Relaxed structures from a DFT study of one triplet O2 molecule in organosilicate glass (SiCOH) with two methyl groups to three Si (modelled as Si27C18O45H54)

They can include metastable forms, forms that only their symmetry keeps from distorting, and reference structures, such as a clean host or a free molecule. Many lattices were held, and may come from another functional. Learned potentials proposed many of the starting structures, and made any amorphous part.

A cell of the film with one added O2 (18 C, 54 H, 47 O and 27 Si atoms, net moment 2 μB), relaxed in r2SCAN+rVV10:
146
Lattice="12.1381 -0.1756 0.0355 -0.1779 12.2876 0.3125 0.0369 0.3095 12.2571" pbc="T T T"
H 10.809 5.207 0.261
C 4.521 10.547 0.543
O 2.036 11.827 0.521
H 9.312 3.084 0.737
H 4.104 9.554 0.759
O 4.223 1.049 0.93
C 9.951 2.216 0.916
Si 10.689 9.446 0.904
H 5.547 10.572 0.92
O 7.137 4.606 1.139
H 9.306 1.366 1.164
Si 5.599 1.819 1.24
C 11.312 5.276 1.229
O 4.678 6.855 1.215
H 8.286 9.156 1.211
O 11.805 10.61 1.178
H 11.975 4.412 1.316
H 8.726 10.87 1.277
Si 3.441 11.822 1.31
Si 0.112 7.013 1.395
O 11.202 8.07 1.585
C 9.038 9.864 1.577
O 6.698 0.753 1.794
H 10.562 2.434 1.798
H 10.545 5.204 2.008
O 5.443 3.004 2.346
Si 6.518 4.222 2.618
O 1.007 6.878 2.742
H 9.017 9.825 2.668
Si 4.932 6.833 2.802
O 3.194 11.536 2.891
O 5.709 5.487 3.23
O 5.837 8.114 3.217
O 6.457 10.667 3.207
O 2.169 9.163 3.32
O 8.621 0.047 3.418
H 8.438 2.89 3.383
H 11.425 11.889 3.504
Si 6.857 12.221 3.459
O 3.521 6.889 3.581
Si 2.071 7.59 3.714
C 7.854 3.732 3.769
H 8.536 4.572 3.94
H 0.572 1.39 4.031
Si 2.951 10.405 4.007
Si 5.864 9.456 4.108
H 10.893 10.312 4.067
H 2.195 2.058 4.226
H 10.887 6.002 4.334
O 6.203 0.503 4.411
H 0.789 3.121 4.364
C 11.038 11.353 4.375
C 1.163 2.116 4.59
O 4.367 9.847 4.583
H 7.439 3.434 4.735
H 10.764 7.721 4.723
Si 9.452 12.036 4.987
C 10.895 6.723 5.156
O 1.577 7.454 5.239
O 2.133 11.014 5.248
H 11.807 11.35 5.152
O 6.784 9.259 5.418
O 9.77 1.158 5.471
H 10.034 6.519 5.8
H 10.212 4.151 5.913
Si 5.783 0.392 5.991
O 8.769 10.923 5.958
O 4.195 0.147 6.085
Si 0.331 6.816 6.073
Si 1.127 1.848 6.414
O 0.723 5.275 6.432
H 5.604 2.777 6.466
Si 7.442 10.222 6.572
H 7.267 2.195 6.723
Si 2.646 11.61 6.691
C 9.768 3.694 6.8
H 8.694 3.896 6.793
H 3.825 5.508 6.771
O 1.724 0.406 6.866
Si 10.182 1.905 6.86
C 6.212 1.953 6.856
O 6.372 11.392 6.96
O 11.774 1.733 7.091
O 2.01 3.04 7.096
O 0.207 7.696 7.425
Si 1.699 4.571 7.54
H 2.292 9.362 7.557
H 10.206 4.183 7.678
C 3.283 5.495 7.722
H 8.531 8.37 7.67
H 6.024 1.874 7.931
C 2.859 10.235 7.894
H 3.101 6.532 8.024
C 7.86 9.167 8.006
H 3.913 9.944 7.963
O 9.378 1.195 8.08
H 6.954 8.704 8.405
H 3.93 5.034 8.477
H 8.359 9.718 8.807
O 0.83 4.548 8.921
H 2.506 10.5 8.894
Si -0.05 7.953 8.997
H 9.748 7.036 9.065
O 11.846 9.38 9.201
Si 9.466 0.412 9.493
H 7.355 4.27 9.635
H 10.83 5.744 9.616
O 10.192 11.36 9.585
H 7.009 11.798 9.586
O 4.158 12.422 9.596
C 10.642 6.822 9.659
O 1.314 7.56 9.79
O 4.755 1.004 10.037
H 2.081 1.872 9.972
H 3.3 3.149 10.114
H 6.395 7.642 10.13
Si 11.293 10.419 10.292
H 7.255 0.85 10.437
C 7.604 12.248 10.387
C 2.368 2.763 10.541
Si 1.074 4.057 10.454
H 8.181 5.583 10.487
O 10.184 1.357 10.596
C 7.819 4.556 10.586
H 8.686 3.905 10.737
H 10.417 7.099 10.694
O 0.351 11.509 10.882
O 11.773 3.401 11.081
Si 1.87 6.942 11.171
O 3.463 7.188 11.182
C 6.209 7.932 11.168
H 5.948 8.993 11.186
H 7.658 11.534 11.217
O 1.544 5.367 11.303
O 10.619 9.595 11.531
H 2.58 2.463 11.571
O 5.259 5.3 11.635
Si 11.055 2.099 11.74
H 7.148 7.806 11.72
H 4.576 10.971 11.713
Si 6.593 4.404 11.942
Si 4.886 6.875 11.883
O 6.17 2.83 12.128
O 0.098 1.278 12.213
O 1.152 7.687 12.417
Si 0.524 12.079 12.401

A cell of the film with one added O2 (18 C, 54 H, 47 O and 27 Si atoms, net moment 2 μB), relaxed in r2SCAN+rVV10:
146
Lattice="12.2926 -0.1886 -0.4651 -0.1906 12.2777 -0.1508 -0.4662 -0.141 12.1896" pbc="T T T"
C 3.071 7.041 -0.197
O 5.139 8.951 -0.167
O 11.068 10.465 -0.247
Si 5.014 0.53 0.05
O 10.477 2.593 0.001
Si 2.154 11.353 -0.032
H 9.001 5.232 0.056
H 3.763 6.304 0.226
H 2.07 6.806 0.175
O 0.801 2.452 0.304
H 10.739 5.306 0.34
Si 3.601 8.727 0.293
H 8.744 12.103 0.33
O 3.553 0.061 0.564
O 5.452 3.661 0.611
Si 11.799 2.077 0.802
O 7.956 2.729 0.767
C 9.767 5.589 0.753
Si 9.618 7.396 0.937
O 7.122 10.239 0.979
Si 11.839 11.218 0.952
O 11.623 0.494 1.127
O 1.142 11.233 1.218
O 5.861 1.163 1.288
Si 6.479 2.679 1.411
O 8.108 7.815 1.406
H 9.628 5.055 1.696
O 3.456 8.973 1.883
O 10.654 8.018 2.057
Si 7.639 9.205 2.112
C 12.028 3.008 2.372
O 11.45 10.549 2.37
H -0.129 4.268 2.657
O 8.945 9.835 2.85
H 7.411 0.107 2.934
H 1.88 6.441 2.868
H 0.741 7.8 2.893
H 2.555 0.485 3.019
H 11.161 2.885 3.029
O 6.571 3.12 2.95
Si 10.508 9.372 2.975
H 3.539 3.43 3.072
O 6.47 8.96 3.176
H 0.619 2.828 3.37
C 1.617 7.37 3.388
Si 3.063 8.505 3.387
H 4.137 5.033 3.543
H 9.007 4.502 3.781
C 4.016 3.998 3.88
C 7.635 0.186 4.001
O 4.329 7.682 4.004
C 2.335 0.38 4.084
H 8.021 11.582 4.14
H 1.266 0.168 4.197
H 8.271 1.066 4.152
Si 5.654 3.275 4.303
O 2.766 9.842 4.259
O 6.735 6.635 4.361
H 1.33 7.099 4.41
Si 5.88 8.017 4.362
O 4.757 11.57 4.38
H 9.715 5.982 4.452
H 2.554 1.331 4.581
H 3.339 3.998 4.74
C 9.113 5.1 4.693
C 10.986 9.095 4.725
Si 3.172 11.351 4.715
Si 6.117 0.315 5.019
O 5.482 1.818 4.992
H 10.41 8.286 5.185
O 6.497 4.205 5.333
Si 7.438 5.531 5.326
H -0.241 9.046 5.269
H 10.802 10.008 5.303
H 9.666 4.498 5.423
C 5.957 8.866 5.98
H 5.333 9.761 5.951
H 6.973 9.171 6.239
O 2.97 11.455 6.324
O 6.52 -0.032 6.556
H 8.425 2.222 6.64
O 1.027 2.744 6.713
H 4.485 5.263 6.696
O 7.502 6.126 6.828
H 5.593 8.219 6.783
O 0.349 3.623 7.23
H 11.879 0.378 7.29
H 3.613 3.86 7.34
C 8.861 2.221 7.645
C 4.079 4.815 7.607
H 9.467 1.315 7.749
H 9.529 3.085 7.724
H 3.236 8.689 7.72
H 11.789 10.985 7.714
Si 3.173 11.128 7.894
H 3.297 5.477 7.997
H 1.578 9.259 7.956
Si 6.21 11.84 7.955
C 11.954 -0.245 8.186
C 2.618 9.411 8.266
O 7.301 10.688 8.284
O 4.736 11.293 8.3
H 9.961 5.878 8.418
Si 7.587 6.477 8.411
O 6.431 3.399 8.451
O 7.605 8.09 8.557
H 11.042 -0.114 8.779
O 2.52 -0.041 8.881
Si 7.511 2.281 8.9
Si 5.378 4.554 8.883
O 6.75 0.849 9.017
C 9.127 5.759 9.12
O 6.235 5.92 9.139
H 9.017 4.695 9.341
H 11.416 7.716 9.304
H 2.69 9.191 9.335
Si 7.699 9.508 9.307
Si 1.153 0.356 9.648
H 11.422 3.975 9.836
H 0.631 4.971 9.807
O 9.225 9.759 9.785
O 1.204 1.94 10.007
C 11.725 8.461 10.045
H 0.001 9.431 10.001
H 9.398 6.254 10.056
O 4.647 4.113 10.263
O 8.092 2.663 10.38
C 0.124 4.474 10.64
O 6.713 9.511 10.578
H 2.608 6.768 10.906
Si 10.245 9.143 10.891
O 0.88 11.795 10.892
H 9.203 -0.209 11.065
O 4.387 1.584 11.141
H 7.451 -0.106 11.229
Si 1.071 3.011 11.227
H 0.112 8.162 11.215
H -0.015 5.213 11.436
Si 4.137 3.176 11.452
O 5.109 11.386 11.469
C 8.395 0.173 11.696
O 2.567 3.438 11.715
O 9.467 7.961 11.694
Si 8.495 1.992 11.813
O 2.249 9.751 11.754
Si 5.788 9.951 11.807

A cell of the film with one added O2 (18 C, 54 H, 47 O and 27 Si atoms, net moment 2 μB), relaxed in r2SCAN+rVV10:
146
Lattice="12.2926 -0.1886 -0.4651 -0.1906 12.2777 -0.1508 -0.4662 -0.141 12.1896" pbc="T T T"
C 3.086 7.048 -0.19
O 5.151 8.961 -0.158
O 11.078 10.457 -0.247
O 10.483 2.583 -0.029
Si 2.156 11.358 -0.036
Si 5.02 0.54 0.056
H 8.973 5.237 0.057
H 3.78 6.313 0.232
H 2.086 6.811 0.185
O 0.806 2.441 0.321
H 10.713 5.286 0.332
Si 3.612 8.735 0.3
H 8.763 12.086 0.294
O 3.552 0.074 0.553
O 5.487 3.67 0.623
Si 11.791 2.07 0.799
O 7.976 2.701 0.781
C 9.747 5.582 0.751
Si 9.62 7.391 0.936
O 7.13 10.248 0.996
Si 11.843 11.214 0.953
O 11.613 0.487 1.13
O 1.147 11.242 1.217
O 5.857 1.167 1.305
Si 6.499 2.673 1.425
O 8.113 7.821 1.404
H 9.604 5.048 1.693
O 3.466 8.981 1.89
O 10.659 8.005 2.058
Si 7.649 9.206 2.121
H 12.119 4.079 2.189
C 11.989 3.007 2.37
O 11.461 10.537 2.369
H 7.419 0.092 2.941
H 1.894 6.435 2.863
H 0.752 7.792 2.887
O 8.959 9.826 2.861
H 2.556 0.484 3.03
H 11.11 2.878 3.011
O 6.598 3.115 2.963
Si 10.521 9.36 2.977
H 3.557 3.423 3.085
O 6.483 8.956 3.187
H 0.572 2.835 3.385
C 1.628 7.363 3.383
Si 3.073 8.501 3.39
H 4.173 5.028 3.525
H 9.041 4.534 3.805
C 4.043 4 3.881
C 7.641 0.171 4.009
O 4.339 7.676 4.003
C 2.327 0.366 4.092
H 1.26 0.139 4.192
H 8.279 1.049 4.161
H 8.023 11.566 4.15
Si 5.675 3.27 4.312
O 2.772 9.831 4.272
O 6.745 6.631 4.377
H 1.34 7.09 4.403
Si 5.888 8.012 4.371
O 4.755 11.568 4.377
H 9.733 6.006 4.508
H 2.529 1.316 4.599
H 3.37 4.025 4.744
C 9.133 5.117 4.728
C 11.01 9.077 4.724
Si 3.174 11.344 4.721
Si 6.12 0.306 5.023
O 5.496 1.814 4.999
H 10.431 8.273 5.188
O 6.517 4.198 5.346
Si 7.447 5.531 5.347
H -0.219 9.017 5.259
H 10.84 9.991 5.304
H 9.68 4.505 5.453
C 5.954 8.86 5.989
H 5.328 9.754 5.958
H 6.967 9.167 6.255
O 2.982 11.452 6.331
O 6.514 -0.049 6.559
H 8.38 2.193 6.641
O 0.394 5.46 6.594
H 4.491 5.27 6.708
H 5.586 8.211 6.79
O 7.495 6.122 6.851
O -0.034 6.436 7.199
H 11.921 0.467 7.295
H 3.514 3.967 7.411
C 8.819 2.25 7.643
C 4.064 4.887 7.639
H 9.439 3.151 7.688
H 3.208 8.68 7.708
H 11.793 11.055 7.673
H 9.472 1.382 7.776
Si 3.178 11.117 7.901
H 3.347 5.626 8.015
H 1.559 9.27 7.952
Si 6.21 11.827 7.96
C 2.602 9.405 8.262
O 7.313 10.688 8.293
O 4.743 11.263 8.309
H 9.965 5.875 8.424
Si 7.592 6.476 8.432
O 6.378 3.392 8.467
C -0.316 0.004 8.639
O 7.602 8.089 8.573
H 11.063 -0.05 8.763
O 2.539 -0.045 8.892
Si 7.475 2.287 8.904
Si 5.358 4.573 8.907
O 6.735 0.844 9.017
C 9.137 5.76 9.133
O 6.248 5.916 9.173
H 11.431 7.696 9.315
H 2.672 9.174 9.329
Si 7.708 9.508 9.317
H 9.027 4.697 9.359
Si 1.174 0.368 9.655
H 11.456 3.976 9.849
H 0.672 4.965 9.83
O 9.239 9.751 9.785
O 1.253 1.945 10.038
C 11.737 8.454 10.044
H -0.001 9.425 9.984
H 9.415 6.259 10.064
O 4.62 4.142 10.286
O 8.061 2.668 10.383
O 6.729 9.522 10.595
C 0.155 4.473 10.661
H 2.619 6.774 10.913
Si 10.258 9.135 10.891
O 0.877 11.787 10.886
H 9.213 -0.207 11.027
H 7.461 -0.115 11.2
O 4.407 1.6 11.152
H 0.135 8.172 11.214
Si 1.095 3.009 11.26
Si 4.149 3.188 11.479
H 0.011 5.216 11.451
O 5.121 11.396 11.481
C 8.406 0.164 11.665
O 9.478 7.953 11.694
Si 8.496 1.982 11.801
O 2.582 3.433 11.778
O 2.259 9.757 11.759
Si 5.8 9.961 11.82

A cell of the film with one added O2 (18 C, 54 H, 47 O and 27 Si atoms, net moment 2 μB), relaxed in r2SCAN+rVV10:
146
Lattice="12.2926 -0.1886 -0.4651 -0.1906 12.2777 -0.1508 -0.4662 -0.141 12.1896" pbc="T T T"
O 9.945 8.115 -0.478
C 3.06 7.046 -0.203
O 5.132 8.95 -0.176
O 11.07 10.488 -0.24
Si 5.017 0.534 0.047
O 10.476 2.585 -0.015
Si 2.149 11.365 -0.029
H 8.99 5.239 0.061
H 3.746 6.304 0.221
H 2.056 6.816 0.164
O 0.798 2.402 0.28
H 10.732 5.305 0.326
Si 3.597 8.727 0.297
H 8.746 12.099 0.331
O 3.55 0.078 0.554
O 5.458 3.661 0.62
Si 11.799 2.078 0.79
O 7.962 2.726 0.784
C 9.765 5.59 0.751
Si 9.623 7.397 0.947
O 7.112 10.233 0.983
Si 11.837 11.232 0.968
O 11.608 0.507 1.172
O 1.141 11.266 1.225
O 5.863 1.16 1.289
Si 6.482 2.675 1.421
O 8.111 7.815 1.412
H 9.635 5.052 1.692
O 3.467 8.957 1.89
O 10.653 8.009 2.076
Si 7.641 9.205 2.116
C 12.054 3.078 2.313
O 11.461 10.538 2.376
H 0.008 4.305 2.53
O 8.949 9.843 2.843
H 7.377 0.066 2.927
H 11.155 3.092 2.936
H 1.897 6.417 2.872
H 0.753 7.772 2.9
O 6.568 3.113 2.962
Si 10.509 9.371 2.983
H 2.566 0.492 3.051
H 3.526 3.417 3.104
O 6.48 8.956 3.188
H 0.585 2.859 3.375
C 1.631 7.344 3.393
Si 3.073 8.484 3.392
H 4.148 5.024 3.529
H 9.003 4.496 3.781
C 4.018 3.999 3.892
C 7.618 0.187 3.986
O 4.342 7.667 4.01
C 2.324 0.356 4.108
H 8.223 1.095 4.093
H 8.04 11.615 4.143
H 1.258 0.118 4.191
Si 5.653 3.269 4.315
O 2.77 9.82 4.265
O 6.751 6.628 4.373
H 1.346 7.071 4.415
Si 5.891 8.007 4.372
O 4.751 11.559 4.394
H 9.731 5.956 4.476
O 11.04 0.449 4.574
H 2.511 1.299 4.633
C 9.117 5.078 4.702
C 10.976 9.098 4.737
Si 3.169 11.328 4.729
H 3.352 4.029 4.759
Si 6.112 0.308 5.023
O 5.476 1.811 5.002
O 10.81 1.551 5.059
H 10.395 8.291 5.195
O 6.499 4.197 5.345
Si 7.446 5.519 5.339
H -0.252 9.043 5.285
H 10.795 10.012 5.312
H 9.661 4.455 5.421
C 5.962 8.854 5.99
H 5.336 9.748 5.961
H 6.977 9.161 6.252
O 2.968 11.416 6.338
O 6.528 -0.04 6.556
H 8.41 2.207 6.652
H 4.495 5.253 6.7
O 7.515 6.114 6.842
H 5.597 8.206 6.792
H 11.921 0.435 7.29
H 3.55 3.923 7.394
C 4.074 4.856 7.627
C 8.842 2.228 7.658
H 9.497 3.102 7.726
H 3.245 8.657 7.744
H 9.462 1.333 7.775
Si 3.187 11.096 7.908
H 3.337 5.573 8.005
H 1.591 9.23 7.993
Si 6.22 11.828 7.955
H -0.459 11.204 8.098
C 2.634 9.382 8.293
O 7.32 10.685 8.284
O 4.754 11.262 8.298
H 9.972 5.866 8.434
Si 7.6 6.472 8.423
O 6.402 3.391 8.462
C -0.306 -0.043 8.62
O 7.619 8.086 8.566
H 11.067 -0.131 8.741
O 2.547 -0.067 8.899
Si 7.49 2.28 8.909
Si 5.371 4.564 8.897
O 6.743 0.84 9.02
C 9.139 5.756 9.137
O 6.249 5.917 9.155
H 11.419 7.721 9.328
Si 7.708 9.506 9.313
H 9.025 4.694 9.368
H 2.714 9.167 9.362
Si 1.173 0.346 9.643
H 0.626 4.949 9.81
O 9.23 9.763 9.798
H 11.422 3.954 9.857
O 1.237 1.931 9.999
H 0 9.441 10.004
H 9.411 6.26 10.068
C 11.731 8.473 10.059
O 4.636 4.132 10.279
O 8.066 2.664 10.391
C 0.128 4.452 10.649
O 6.713 9.513 10.579
H 2.601 6.777 10.899
Si 10.253 9.157 10.906
O 0.874 11.788 10.888
H 9.19 -0.208 11.059
O 4.403 1.591 11.139
H 7.44 -0.109 11.239
Si 1.082 2.989 11.226
H 0.124 8.182 11.229
H -0.002 5.191 11.446
Si 4.141 3.179 11.462
O 5.106 11.384 11.47
C 8.387 0.171 11.698
O 2.569 3.424 11.735
Si 8.488 1.989 11.817
O 2.243 9.758 11.775
Si 5.785 9.949 11.806

A cell of the film with one added O2 (18 C, 54 H, 47 O and 27 Si atoms, net moment 2 μB), relaxed in r2SCAN+rVV10:
146
Lattice="12.2926 -0.1886 -0.4651 -0.1906 12.2777 -0.1508 -0.4662 -0.141 12.1896" pbc="T T T"
O 7.324 5.854 -0.332
O 9.999 8.046 -0.34
O 10.945 10.501 -0.212
O 10.391 2.724 -0.116
Si 6.247 10.005 -0.142
Si 2.239 11.393 -0.128
O 6.304 6.397 0.068
Si 5.092 0.476 0.162
Si 3.521 8.605 0.169
O 5.064 9.064 0.411
H 8.918 -0.124 0.491
Si 11.785 2.175 0.525
H 11.028 5.427 0.46
O 3.63 0.001 0.662
O 5.401 3.602 0.712
O 7.937 2.784 0.8
Si 11.809 11.355 0.844
O 11.563 0.618 0.924
H 9.363 5.069 0.916
O 1.083 11.373 0.983
O 7.333 10.145 1.051
C 10.24 5.664 1.182
Si 9.883 7.452 1.173
O 5.929 1.129 1.394
Si 6.486 2.669 1.495
O 2.85 8.226 1.592
O 8.383 7.794 1.73
O 10.939 8.252 2.149
H 10.576 5.344 2.17
H 0.373 4.302 2.253
Si 7.856 9.23 2.287
O 11.556 10.827 2.348
C 0.042 3.286 2.483
H 11.542 3.156 2.771
H 0.889 2.75 2.928
H 2.642 0.596 2.966
O 6.592 3.101 3.034
Si 10.728 9.614 3.039
O 9.134 9.967 2.968
H 7.584 0.128 3.077
H 3.551 3.279 3.107
Si 3.005 8.305 3.211
O 6.693 9.043 3.369
H 4.105 4.905 3.538
H 0.689 7.568 3.633
O 4.451 7.673 3.607
H 8.963 4.551 3.719
H 1.845 6.231 3.745
O 2.917 9.86 3.676
C 3.997 3.879 3.908
C 2.408 0.357 4.008
C 1.685 7.287 3.987
H 1.343 0.116 4.076
C 7.742 0.2 4.157
Si 5.88 7.99 4.306
O 4.84 11.551 4.279
H 8.143 11.615 4.317
H 8.332 1.102 4.352
Si 5.65 3.221 4.377
O 6.731 6.608 4.358
Si 3.249 11.241 4.462
H 2.606 1.241 4.624
H 9.72 5.91 4.574
C 9.071 5.035 4.695
H 3.302 3.887 4.753
C 11.3 9.431 4.774
Si 6.156 0.256 5.074
O 5.533 1.768 5.088
H 1.709 7.383 5.079
Si 7.413 5.508 5.338
H 10.836 8.571 5.268
H 0.095 9.498 5.277
H 11.042 10.33 5.345
O 6.433 4.209 5.397
H 9.57 4.332 5.37
C 5.645 8.675 5.99
H 4.993 9.55 5.972
O 2.965 11.012 6.048
H 6.598 8.972 6.434
O 6.243 12.077 6.46
H 8.269 2.179 6.655
H 4.173 4.988 6.728
H 5.196 7.925 6.652
O 7.528 6.118 6.831
H 11.496 0.59 7.582
H 3.273 3.708 7.573
H 9.191 1.104 7.719
C 8.686 2.073 7.662
C 3.817 4.65 7.706
Si 2.959 11.015 7.664
H 9.436 2.858 7.803
H 1.391 9.138 7.835
H 3.071 8.591 7.971
Si 5.981 11.757 8.016
H 3.115 5.399 8.089
H 11.281 11.243 8.132
O 4.449 11.312 8.248
O 2.173 -0.055 8.305
C 2.37 9.38 8.266
O 6.274 3.322 8.385
Si 7.454 6.41 8.423
C 11.706 0.015 8.489
O 6.974 10.576 8.497
O 7.441 8.018 8.614
H 9.83 5.929 8.661
Si 7.322 2.199 8.896
Si 5.221 4.451 8.873
O 6.526 0.788 9.045
O 6.037 5.855 9.012
H 11.024 0.36 9.275
C 8.936 5.699 9.252
H 11.292 7.814 9.289
H 8.873 4.615 9.368
H 2.277 9.363 9.355
Si 1.164 0.441 9.468
H 11.662 4.174 9.515
Si 7.442 9.378 9.463
H 0.958 5.051 9.587
O 1.454 2.02 9.754
H -0.246 9.599 9.929
C 11.575 8.589 10.009
O 8.946 9.683 9.974
O 4.658 4.028 10.336
H 9.072 6.125 10.251
O 7.881 2.64 10.368
C 0.365 4.584 10.379
H 3.724 7.185 10.388
H 1.981 7.035 10.678
O 6.445 9.219 10.729
O 1.252 11.874 10.677
Si 1.152 3.039 10.991
Si 10.111 9.145 10.969
H 9.183 -0.145 11.079
H 0.036 8.357 11.147
H 7.433 -0.097 11.236
O 4.443 1.51 11.234
H 0.246 5.314 11.187
C 2.959 7.071 11.165
Si 4.142 3.097 11.527
O 5.21 11.325 11.621
C 8.365 0.219 11.706
H 3.13 6.112 11.662
O 2.269 9.753 11.74
Si 8.411 2.042 11.791
O 2.562 3.347 11.753
O 0.175 2.277 12.035

A cell of the film with one added O2 (18 C, 54 H, 47 O and 27 Si atoms, net moment 2 μB), relaxed in r2SCAN+rVV10:
146
Lattice="12.2926 -0.1886 -0.4651 -0.1906 12.2777 -0.1508 -0.4662 -0.141 12.1896" pbc="T T T"
O 9.999 8.115 -0.478
O 11.012 10.549 -0.517
Si 8.839 2.231 -0.309
Si 6.316 10.071 -0.282
C 3.203 6.955 -0.185
O 10.329 2.77 0.05
O 5.229 8.909 -0.023
Si 2.187 11.239 -0.045
H 2.183 6.703 0.123
Si 4.982 0.473 0.156
O 0.634 3.135 0.168
H 3.877 6.228 0.283
Si 3.669 8.649 0.337
O 11.873 0.665 0.425
H 8.965 -0.069 0.581
Si 11.771 2.275 0.614
H 11.217 5.591 0.602
Si 11.794 11.382 0.616
O 3.537 -0.052 0.673
O 5.283 3.62 0.651
H 9.503 5.188 0.698
O 7.828 2.815 0.836
O 7.242 10.227 1.037
C 10.288 5.805 1.142
Si 9.869 7.579 1.05
O 1.057 11.099 1.104
O 5.802 1.162 1.38
Si 6.353 2.707 1.478
O 8.344 7.867 1.568
O 3.405 8.897 1.91
O 10.874 8.471 2.002
O 11.159 11.108 2.077
H 10.412 5.484 2.179
Si 7.746 9.237 2.216
C 12.008 2.735 2.378
H 12.049 3.82 2.509
H 2.592 0.375 2.917
Si 10.59 9.818 2.894
H 7.471 0.244 3.013
H 11.188 2.348 2.994
O 6.423 3.179 3.008
H 1.809 6.41 2.996
O 8.967 9.952 3.023
H 3.447 3.429 3.079
H 0.73 7.812 3.11
H 0.651 2.5 3.222
O 6.518 8.947 3.195
Si 3.092 8.441 3.433
C 1.621 7.344 3.537
H 8.847 4.44 3.651
H 3.945 5.027 3.662
C 3.86 3.97 3.938
C 2.344 0.284 3.977
O 4.386 7.611 3.979
H 1.284 0.023 4.062
C 7.66 0.343 4.085
H 8.226 1.268 4.248
H 8.095 11.78 4.242
O 2.865 9.794 4.304
O 4.804 11.596 4.34
Si 5.521 3.306 4.373
O 6.821 6.652 4.4
Si 5.919 7.998 4.373
H 2.499 1.257 4.457
H 9.738 5.706 4.521
C 11.392 9.747 4.54
C 9.023 4.885 4.636
H 1.404 7.083 4.579
Si 3.225 11.337 4.676
H 3.146 3.889 4.763
H 0.184 9.822 4.904
Si 6.106 0.368 5.06
O 5.406 1.844 5.065
H 11.009 8.912 5.133
H 11.198 10.671 5.094
H 9.482 4.124 5.275
Si 7.432 5.48 5.343
O 6.337 4.275 5.391
H 5.295 9.761 5.911
C 5.921 8.869 5.976
H 6.925 9.185 6.266
O 3.017 11.52 6.274
O 6.473 -0.024 6.595
H 4.062 4.763 6.681
O 7.665 6.065 6.837
H 5.53 8.234 6.776
H 8.724 1.72 6.876
O 11.102 6.363 6.933
O 10.456 7.401 7.014
H 11.698 0.278 7.393
H 3.485 3.27 7.457
C 3.825 4.296 7.639
H 9.418 3.144 7.667
C 8.99 2.152 7.847
H 3.17 8.786 7.781
H 1.502 9.371 7.816
Si 3.118 11.224 7.86
Si 6.161 11.829 7.99
H 2.999 4.856 8.091
C 11.701 11.886 8.087
C 2.503 9.529 8.234
H -0.468 11.063 8.151
H 9.768 1.526 8.293
O 6.464 3.317 8.314
O 7.203 10.629 8.294
O 4.663 11.355 8.347
Si 7.386 6.411 8.401
O 7.316 8.02 8.571
H 10.812 11.873 8.727
O 2.442 0.106 8.757
Si 5.279 4.336 8.76
O 5.916 5.833 8.808
Si 7.508 2.247 8.939
O 6.768 0.805 9.069
H 0.866 4.8 9.121
H 8.983 4.705 9.217
H 11.57 4.225 9.333
H 2.462 9.338 9.311
Si 7.601 9.426 9.289
H 9.633 6.34 9.38
H 11.549 7.504 9.448
C 8.726 5.736 9.465
Si 1.096 0.327 9.636
O 9.181 9.546 9.621
H -0.051 9.32 9.809
O 0.98 1.887 10.051
C 0.323 4.623 10.053
O 4.821 3.931 10.262
O 7.92 2.714 10.446
H 8.42 5.752 10.515
C -0.53 8.603 10.48
H 0.343 5.544 10.641
O 6.745 9.524 10.648
Si 10.236 9.098 10.771
O 1.023 11.704 10.832
H 2.814 6.684 10.92
Si 1.018 3.205 10.997
H 9.126 -0.093 11.118
O 4.303 1.487 11.217
H 0.2 8.349 11.255
H 7.388 -0.062 11.396
Si 4.107 3.103 11.422
O 2.548 3.48 11.471
O 5.126 11.348 11.596
C 8.347 0.265 11.798
O 2.33 9.655 11.754
